Relaxed crystal structures

YGa6 (P4/nbm), relaxed in r2SCAN+rVV10:
{"group": "P4/nbm", "origin": 2, "cell": {"a": 5.9, "c": 7.486}, "sites": [["Y", "2c", 0.75, 0.25, 0], ["Ga", "4g", 0.25, 0.25, 0.1616], ["Ga", "8m", 0.065, 0.935, 0.3504]]}

NdGa (Cmcm), relaxed in r2SCAN+rVV10:
{"group": "Cmcm", "cell": {"a": 4.452, "b": 11.209, "c": 4.169}, "sites": [["Nd", "4c", 0, 0.1408, 0.25], ["Ga", "4c", 0, 0.4302, 0.25]]}

HoGa3 (P63/mmc), relaxed in r2SCAN+rVV10:
{"group": "P6_3/mmc", "cell": {"a": 6.046, "c": 9.299}, "sites": [["Ho", "2a", 0, 0, 0], ["Ho", "2c", "1/3", "2/3", 0.25], ["Ga", "6g", 0.5, 0, 0], ["Ga", "6h", 0.8141, 0.6282, 0.25]]}

SmGa2 (P6/mmm), relaxed in r2SCAN+rVV10:
{"group": "P6/mmm", "cell": {"a": 4.2, "c": 4.207}, "sites": [["Sm", "1a", 0, 0, 0], ["Ga", "2d", "1/3", "2/3", 0.5]]}

DyGa (Cmcm), relaxed in r2SCAN+rVV10:
{"group": "Cmcm", "cell": {"a": 4.29, "b": 10.783, "c": 4.034}, "sites": [["Dy", "4c", 0, 0.1395, 0.25], ["Ga", "4c", 0, 0.4254, 0.25]]}

NdGa (Cmcm), relaxed in PBEsol:
{"group": "Cmcm", "cell": {"a": 4.39, "b": 11.187, "c": 4.11}, "sites": [["Nd", "4c", 0, 0.1423, 0.25], ["Ga", "4c", 0, 0.4302, 0.25]]}

ScGa (Cmcm), relaxed in r2SCAN+rVV10:
{"group": "Cmcm", "cell": {"a": 4.021, "b": 10.15, "c": 3.865}, "sites": [["Sc", "4c", 0, 0.1385, 0.25], ["Ga", "4c", 0, 0.4199, 0.25]]}

NdGa6 (P4/nbm), relaxed in r2SCAN+rVV10:
{"group": "P4/nbm", "origin": 2, "cell": {"a": 5.975, "c": 7.585}, "sites": [["Nd", "2c", 0.75, 0.25, 0], ["Ga", "4g", 0.25, 0.25, 0.1611], ["Ga", "8m", 0.0477, 0.9523, 0.3468]]}
